Relaxed point defects in Mg2AsN3 (Cmc21)

Each is one defect in a periodic cell, named by the atoms that it adds and removes. Nearby atoms may have rearranged, and its site needn't be the most stable one. Unless it was free, the lattice is the bulk crystal's, which may come from another functional.

One interstitial S atom (As12Mg24N36S, charge -2), loosely relaxed in r2SCAN:
73
Lattice="-9.9299 0 0 -4.9649 8.6171 0 0 0 -10.073" pbc="T T T"
Mg -11.661 6.7 -10.06
Mg -3.253 3.677 -10.03
As -9.915 3.85 -10.031
S -1.82 1.469 -8.58
N -5.032 0.834 -8.294
N -5.033 6.526 -8.32
N -8.307 1.258 -8.167
N -9.882 3.694 -8.205
N -6.468 4.002 -8.022
N -3.521 4.002 -7.964
N -11.5 6.898 -7.999
N -8.459 6.913 -8.012
Mg -6.623 2.017 -7.596
Mg -11.571 4.837 -7.601
Mg -8.287 4.874 -7.591
As -5.003 4.863 -7.59
As -9.99 7.715 -7.616
Mg -6.606 7.751 -7.509
Mg -13.465 7.856 -7.471
As -9.828 1.813 -7.436
Mg -3.637 2.073 -7.377
N -0.263 0.259 -6.644
N -9.965 7.9 -5.753
N -4.992 4.998 -5.738
N -9.879 2.371 -5.62
N -6.49 1.837 -5.518
N -11.415 4.781 -5.515
N -8.414 4.817 -5.504
N -3.478 1.8 -5.359
N -13.346 7.428 -5.345
Mg -8.442 0.895 -5.162
Mg -1.485 0.891 -5.112
Mg -6.653 3.877 -5.063
Mg -3.285 3.907 -5.09
As -5.034 0.969 -5.048
As -9.905 4.018 -5.046
Mg -11.56 6.712 -5.018
Mg -8.378 6.739 -5.013
As -4.95 6.673 -4.958
N -6.546 7.388 -5.023
N -5.068 0.75 -3.229
N -9.919 3.773 -3.191
N -8.45 1.12 -3.068
N -4.861 6.446 -3.124
N -6.451 3.988 -2.982
N -3.451 3.956 -3.035
N -1.46 1.124 -2.923
N -11.452 6.818 -2.94
N -8.527 6.851 -2.944
Mg -3.376 1.943 -2.811
Mg -6.605 7.581 -2.818
As -9.878 2.03 -2.606
Mg -6.651 1.976 -2.591
Mg -13.249 7.719 -2.592
Mg -11.603 4.824 -2.474
As -4.923 4.752 -2.507
Mg -8.264 4.869 -2.486
As -9.995 7.667 -2.498
Mg -1.69 0.909 -0.752
N -3.601 1.784 -0.755
N -9.859 2.18 -0.78
N -4.909 4.93 -0.666
N -6.468 7.463 -0.667
N -10.001 7.863 -0.66
N -6.494 1.833 -0.54
N -13.445 7.572 -0.508
N -11.429 4.677 -0.404
N -8.442 4.726 -0.433
Mg -8.296 0.976 -0.067
As -5.015 1.002 -0.103
As -4.991 6.701 -0.094
Mg -6.638 3.826 -0.023
Mg -8.283 6.744 -0.034

One interstitial S atom (As12Mg24N36S), loosely relaxed in r2SCAN:
73
Lattice="-9.9299 0 0 -4.9649 8.6171 0 0 0 -10.073" pbc="T T T"
Mg -11.592 6.644 -10.064
Mg -3.27 3.685 -10.036
S -2.176 1.307 -8.764
N -5.118 0.782 -8.283
N -5.054 6.584 -8.271
N -9.914 3.617 -8.215
N -8.388 1.089 -8.031
N -6.474 3.999 -8.021
N -3.537 4.029 -7.968
N -11.42 6.79 -7.996
N -8.45 6.881 -7.991
Mg -6.653 1.99 -7.613
Mg -11.581 4.772 -7.582
Mg -8.293 4.871 -7.617
As -5.018 4.876 -7.579
Mg -13.253 7.683 -7.637
As -9.964 7.692 -7.595
As -9.723 1.995 -7.397
Mg -6.643 7.676 -7.441
N -1.275 1.047 -7.303
Mg -3.72 2.101 -7.349
N -4.982 5.025 -5.729
N -9.961 7.889 -5.739
N -9.685 2.203 -5.578
N -13.399 7.552 -5.553
N -6.432 1.862 -5.54
N -11.379 4.649 -5.504
N -8.404 4.764 -5.528
N -3.507 1.835 -5.329
N -6.46 7.54 -5.299
Mg -1.58 1.021 -5.16
Mg -3.305 3.894 -5.061
Mg -11.589 6.67 -5.084
Mg -8.328 6.729 -5.067
Mg -8.173 0.91 -5.024
As -5.018 0.963 -5.025
As -9.849 3.922 -5.02
Mg -6.621 3.868 -5.047
As -4.924 6.716 -5.028
N -5.065 0.751 -3.21
N -9.861 3.717 -3.185
N -4.853 6.507 -3.201
N -8.378 1.077 -2.991
N -1.434 1.129 -2.965
N -6.435 4.011 -2.96
N -3.446 3.985 -3.019
N -11.441 6.801 -2.991
N -8.492 6.853 -3.006
Mg -3.375 1.962 -2.79
Mg -6.59 7.609 -2.844
As -9.829 1.979 -2.598
Mg -6.609 1.998 -2.507
Mg -11.572 4.802 -2.503
As -4.912 4.798 -2.517
Mg -8.242 4.884 -2.465
Mg -13.211 7.695 -2.484
As -9.975 7.655 -2.532
Mg -1.641 0.86 -0.831
N -9.834 2.134 -0.766
N -3.586 1.771 -0.722
N -4.886 4.957 -0.667
N -6.436 7.43 -0.724
N -9.984 7.841 -0.686
N -6.493 1.842 -0.457
N -11.416 4.628 -0.422
N -8.446 4.716 -0.396
N -13.397 7.551 -0.411
As -5.014 0.971 -0.079
As -4.983 6.708 -0.075
Mg -8.282 0.954 -0.021
As -9.913 3.809 -0.01
Mg -6.603 3.852 -0.028
Mg -8.256 6.766 -0.016

One interstitial S atom (As12Mg24N36S, charge +2), loosely relaxed in r2SCAN:
73
Lattice="-9.9299 0 0 -4.9649 8.6171 0 0 0 -10.073" pbc="T T T"
Mg -6.596 3.844 -10.068
As -4.991 0.861 -10.018
S -2.268 1.99 -9.183
N -9.966 3.609 -8.262
N -4.971 0.786 -8.192
N -5.036 6.581 -8.241
N -8.424 1.072 -8.024
N -6.483 3.979 -7.996
N -3.555 4.068 -7.971
N -11.416 6.84 -8.007
N -8.457 6.844 -7.993
N -1.566 1.066 -7.858
Mg -6.624 1.976 -7.562
Mg -11.605 4.83 -7.558
Mg -8.303 4.824 -7.614
Mg -13.253 7.66 -7.596
As -9.848 1.944 -7.548
As -5.041 4.872 -7.537
Mg -6.664 7.649 -7.504
As -9.939 7.659 -7.534
Mg -3.557 2.098 -7.266
N -9.912 2.101 -5.731
N -5.002 5.013 -5.69
N -9.922 7.871 -5.692
N -6.41 1.821 -5.506
N -11.427 4.671 -5.485
N -8.441 4.666 -5.546
N -13.397 7.536 -5.525
N -6.455 7.559 -5.409
N -3.46 1.839 -5.26
Mg -8.222 0.92 -5.102
As -9.92 3.864 -5.086
Mg -8.304 6.665 -5.074
Mg -1.61 0.948 -5.021
As -4.98 0.954 -4.983
Mg -6.632 3.83 -5.041
Mg -3.333 3.905 -4.967
Mg -11.58 6.691 -5.045
As -4.939 6.718 -5.036
N -9.891 3.661 -3.249
N -4.887 6.492 -3.204
N -4.962 0.75 -3.146
N -8.329 1.074 -3.05
N -6.442 3.976 -2.964
N -11.424 6.82 -2.964
N -8.474 6.805 -3.001
N -1.368 1.056 -2.906
N -3.455 3.938 -2.873
Mg -3.257 1.92 -2.77
Mg -6.606 7.543 -2.734
As -9.763 1.962 -2.626
Mg -6.559 1.966 -2.529
Mg -11.546 4.811 -2.539
Mg -8.257 4.826 -2.502
As -4.952 4.792 -2.507
As -9.939 7.637 -2.525
Mg -13.219 7.688 -2.525
Mg -1.341 0.766 -0.836
N -9.702 2.144 -0.79
N -4.953 4.987 -0.665
N -9.929 7.817 -0.661
N -6.452 7.447 -0.594
N -6.346 1.831 -0.45
N -11.371 4.675 -0.477
N -3.291 1.522 -0.408
N -8.413 4.695 -0.421
N -13.407 7.552 -0.434
As -9.888 3.831 -0.052
Mg -8.187 0.942 -0.022
Mg -3.306 3.992 -0.015
Mg -11.571 6.671 -0.011
Mg -8.256 6.698 -0.003
As -4.975 6.709 -0.023

One interstitial S atom (As12Mg24N36S, charge +4), loosely relaxed in r2SCAN:
73
Lattice="-9.9299 0 0 -4.9649 8.6171 0 0 0 -10.073" pbc="T T T"
Mg -8.257 6.667 -10.06
As -5.022 0.935 -9.963
S -2.503 2.649 -8.959
N -9.929 3.703 -8.262
N -4.842 6.375 -8.268
N -5.03 0.729 -8.162
N -1.76 1.382 -8.11
N -8.599 1.02 -8.043
N -6.416 3.864 -8.039
N -11.424 6.812 -8.023
N -8.443 6.824 -7.992
N -3.332 3.595 -7.81
Mg -6.594 7.637 -7.751
Mg -6.708 1.872 -7.572
As -9.926 2.033 -7.565
As -4.985 4.71 -7.578
Mg -8.235 4.816 -7.605
Mg -13.228 7.646 -7.561
Mg -11.501 4.871 -7.455
As -9.941 7.603 -7.537
Mg -3.58 1.636 -7.055
N -4.888 4.929 -5.77
N -9.978 2.099 -5.743
N -9.877 7.849 -5.691
N -6.396 7.558 -5.646
N -6.442 1.758 -5.515
N -8.399 4.637 -5.546
N -13.362 7.53 -5.5
N -11.378 4.71 -5.391
Mg -8.281 0.922 -5.056
N -3.448 1.76 -5.11
As -9.879 3.841 -5.058
Mg -6.601 3.769 -5.078
Mg -8.224 6.67 -5.092
As -4.93 6.713 -5.131
Mg -3.259 3.851 -5
Mg -11.542 6.732 -5.017
As -5.033 0.902 -4.925
Mg -1.566 0.852 -4.905
N -4.977 6.501 -3.282
N -9.865 3.617 -3.233
N -5.013 0.768 -3.1
N -8.426 1.061 -2.988
Mg -3.298 1.93 -2.958
N -6.446 3.918 -3.021
N -8.417 6.833 -2.979
N -11.387 6.891 -2.954
N -3.434 3.99 -2.878
N -1.461 1.031 -2.766
Mg -11.431 4.887 -2.723
As -5.01 4.808 -2.604
Mg -13.232 7.668 -2.567
As -9.856 1.94 -2.524
Mg -6.633 1.93 -2.499
Mg -8.242 4.815 -2.535
Mg -6.591 7.575 -2.496
As -9.893 7.667 -2.501
Mg -3.207 4.034 -0.809
N -9.861 2.165 -0.688
N -4.995 4.999 -0.748
N -11.288 4.783 -0.615
N -9.798 7.921 -0.643
Mg -1.558 0.888 -0.534
N -13.379 7.526 -0.485
N -6.429 1.796 -0.414
N -8.361 4.682 -0.443
N -6.42 7.527 -0.317
N -3.402 1.982 -0.119
As -9.874 3.899 -0.073
Mg -8.294 0.919 -0.046
Mg -6.575 3.812 -0.04
Mg -11.53 6.722 -0.049
As -4.904 6.674 -0.032

One interstitial S atom (As12Mg24N36S, charge -1, atomic moments summing to 0.7 μB), loosely relaxed in r2SCAN:
73
Lattice="-9.9299 0 0 -4.9649 8.6171 0 0 0 -10.073" pbc="T T T"
Mg -11.594 6.648 -10.069
Mg -3.272 3.697 -10.038
S -2.032 1.345 -8.678
N -5.078 0.775 -8.288
N -9.926 3.683 -8.321
N -5.059 6.58 -8.276
N -8.365 1 -8.13
N -6.487 3.987 -8.03
N -3.549 4.029 -7.968
N -11.406 6.778 -8
N -8.423 6.88 -7.97
Mg -6.67 1.954 -7.653
Mg -11.562 4.742 -7.594
Mg -8.32 4.842 -7.598
As -5.038 4.871 -7.587
Mg -13.248 7.667 -7.64
As -9.951 7.683 -7.599
Mg -6.613 7.765 -7.462
Mg -3.696 2.088 -7.372
As -9.507 2.1 -7.329
N -1.126 1.154 -7.233
N -5.007 5.014 -5.736
N -9.966 7.881 -5.745
N -6.451 1.834 -5.557
N -11.384 4.632 -5.506
N -8.434 4.742 -5.502
N -13.401 7.53 -5.547
N -3.518 1.825 -5.352
N -6.465 7.543 -5.323
N -9.75 2.12 -5.243
Mg -1.583 1.027 -5.144
Mg -6.65 3.839 -5.069
Mg -3.316 3.885 -5.086
Mg -11.584 6.651 -5.103
Mg -8.325 6.72 -5.098
Mg -8.177 0.886 -4.963
As -5.025 0.957 -5.036
As -9.87 3.882 -4.961
As -4.942 6.708 -5.04
N -5.069 0.757 -3.216
N -4.885 6.5 -3.208
N -9.891 3.771 -3.123
N -6.451 3.994 -2.98
N -3.47 3.984 -3.042
N -11.444 6.813 -3.015
N -8.49 6.873 -3.035
N -8.372 1.051 -2.915
N -1.467 1.114 -2.924
Mg -3.376 1.96 -2.776
Mg -6.601 7.628 -2.823
As -9.848 1.99 -2.636
Mg -6.613 1.991 -2.493
Mg -11.604 4.82 -2.513
As -4.937 4.788 -2.531
Mg -8.249 4.902 -2.491
Mg -13.225 7.671 -2.494
As -9.975 7.656 -2.546
Mg -1.629 0.888 -0.793
N -9.843 2.163 -0.799
N -3.57 1.775 -0.706
N -4.913 4.948 -0.679
N -6.444 7.444 -0.706
N -9.978 7.842 -0.696
N -6.477 1.845 -0.453
N -11.452 4.661 -0.469
N -8.446 4.748 -0.452
N -13.401 7.52 -0.439
Mg -8.304 0.95 -0.088
As -4.998 0.975 -0.08
As -9.929 3.844 -0.061
As -4.989 6.703 -0.08
Mg -6.636 3.855 -0.035
Mg -8.254 6.758 -0.003

One interstitial S atom (As12Mg24N36S, charge +1, atomic moments summing to 0.7 μB), loosely relaxed in r2SCAN:
73
Lattice="-9.9299 0 0 -4.9649 8.6171 0 0 0 -10.073" pbc="T T T"
S -2.184 1.408 -8.74
N -5.114 0.76 -8.283
N -5.021 6.57 -8.26
N -9.897 3.609 -8.228
N -8.377 1.049 -8.043
N -6.461 3.987 -8.022
N -3.524 3.997 -7.987
N -11.397 6.768 -8.006
N -8.428 6.89 -8.002
Mg -6.652 1.975 -7.632
Mg -11.573 4.759 -7.587
Mg -8.277 4.872 -7.625
As -5.002 4.86 -7.58
Mg -13.219 7.65 -7.623
As -9.953 7.672 -7.587
N -1.267 1.034 -7.407
As -9.674 2.002 -7.429
Mg -6.626 7.614 -7.417
Mg -3.827 2.105 -7.311
N -4.959 5.013 -5.731
N -9.945 7.868 -5.734
N -6.407 1.846 -5.559
N -9.729 2.176 -5.617
N -11.378 4.64 -5.507
N -8.397 4.736 -5.54
N -13.382 7.541 -5.543
N -3.484 1.814 -5.327
N -6.441 7.537 -5.318
Mg -1.577 0.994 -5.123
Mg -6.605 3.852 -5.053
Mg -11.575 6.658 -5.074
Mg -8.31 6.709 -5.057
Mg -8.165 0.904 -5.036
As -5.003 0.94 -5.018
As -9.851 3.912 -5.032
Mg -3.291 3.88 -5.037
As -4.909 6.707 -5.026
N -5.049 0.743 -3.204
N -9.854 3.701 -3.199
N -4.861 6.505 -3.196
N -8.365 1.071 -3.003
N -1.423 1.124 -2.955
N -6.43 3.998 -2.968
N -3.445 3.974 -2.987
N -11.422 6.789 -2.986
N -8.467 6.846 -2.995
Mg -3.367 1.951 -2.776
Mg -6.58 7.611 -2.805
As -9.81 1.972 -2.604
Mg -6.597 1.989 -2.509
Mg -11.557 4.793 -2.508
As -4.919 4.796 -2.52
Mg -8.236 4.869 -2.478
As -9.958 7.644 -2.532
Mg -13.198 7.683 -2.497
Mg -1.613 0.905 -0.845
N -9.812 2.133 -0.766
N -3.549 1.754 -0.668
N -4.911 4.981 -0.673
N -9.966 7.837 -0.687
N -6.427 7.502 -0.639
N -6.47 1.843 -0.455
N -11.405 4.621 -0.427
N -8.432 4.717 -0.404
N -13.38 7.543 -0.42
As -5.01 0.952 -0.068
As -4.965 6.721 -0.057
Mg -8.261 0.939 -0.041
Mg -3.292 3.741 -0.011
As -9.897 3.814 -0.028
Mg -6.597 3.852 -0.031
Mg -11.573 6.639 -0.003
Mg -8.251 6.757 -0.022

One interstitial S atom (As12Mg24N36S, charge +3, atomic moments summing to 0.7 μB), loosely relaxed in r2SCAN:
73
Lattice="-9.9299 0 0 -4.9649 8.6171 0 0 0 -10.073" pbc="T T T"
Mg -6.577 3.835 -10.063
As -4.982 0.867 -9.982
S -2.371 2.062 -8.858
N -1.321 0.929 -8.303
N -9.923 3.621 -8.256
N -5.03 6.584 -8.258
N -5.033 0.762 -8.171
N -8.417 1.035 -8.056
N -3.555 4.077 -8.076
N -6.462 3.942 -7.981
N -11.41 6.817 -7.998
N -8.45 6.842 -8.005
Mg -6.699 1.938 -7.585
As -9.789 1.957 -7.585
Mg -11.598 4.809 -7.575
Mg -8.285 4.828 -7.602
As -5.041 4.893 -7.578
Mg -13.24 7.645 -7.595
As -9.938 7.636 -7.527
Mg -6.66 7.638 -7.531
Mg -4.012 2.274 -7.149
N -9.944 2.071 -5.77
N -4.961 5.009 -5.729
N -9.901 7.846 -5.684
N -6.373 1.808 -5.541
N -8.437 4.639 -5.543
N -11.421 4.668 -5.491
N -13.385 7.549 -5.522
N -6.446 7.564 -5.449
N -3.457 1.845 -5.256
Mg -8.221 0.926 -5.073
As -9.924 3.845 -5.09
Mg -6.61 3.824 -5.069
Mg -8.283 6.646 -5.067
Mg -11.572 6.689 -5.05
As -4.93 6.724 -5.055
As -4.972 0.914 -4.965
Mg -1.611 0.934 -4.979
Mg -3.297 3.93 -4.918
N -9.903 3.637 -3.251
N -4.895 6.493 -3.225
N -4.956 0.752 -3.135
N -8.357 1.084 -3.01
N -6.427 3.96 -3
N -11.409 6.836 -2.962
N -8.459 6.794 -2.996
N -1.411 1.047 -2.853
Mg -3.263 1.943 -2.845
N -3.437 3.954 -2.816
Mg -6.599 7.556 -2.695
As -9.81 1.952 -2.579
Mg -6.561 1.965 -2.52
Mg -11.51 4.834 -2.54
Mg -8.246 4.803 -2.52
As -4.965 4.801 -2.517
As -9.918 7.634 -2.524
Mg -13.218 7.68 -2.535
Mg -1.414 0.78 -0.685
N -9.79 2.137 -0.738
N -4.977 4.999 -0.682
N -9.875 7.846 -0.659
N -6.456 7.44 -0.599
N -11.339 4.699 -0.477
N -6.326 1.83 -0.445
N -8.386 4.668 -0.434
N -13.392 7.541 -0.447
N -3.263 1.709 -0.162
Mg -3.283 3.976 -0.202
Mg -8.2 0.933 -0.063
As -9.875 3.842 -0.047
Mg -11.555 6.685 -0.005
Mg -8.247 6.67 -0.014
As -4.968 6.716 -0.044
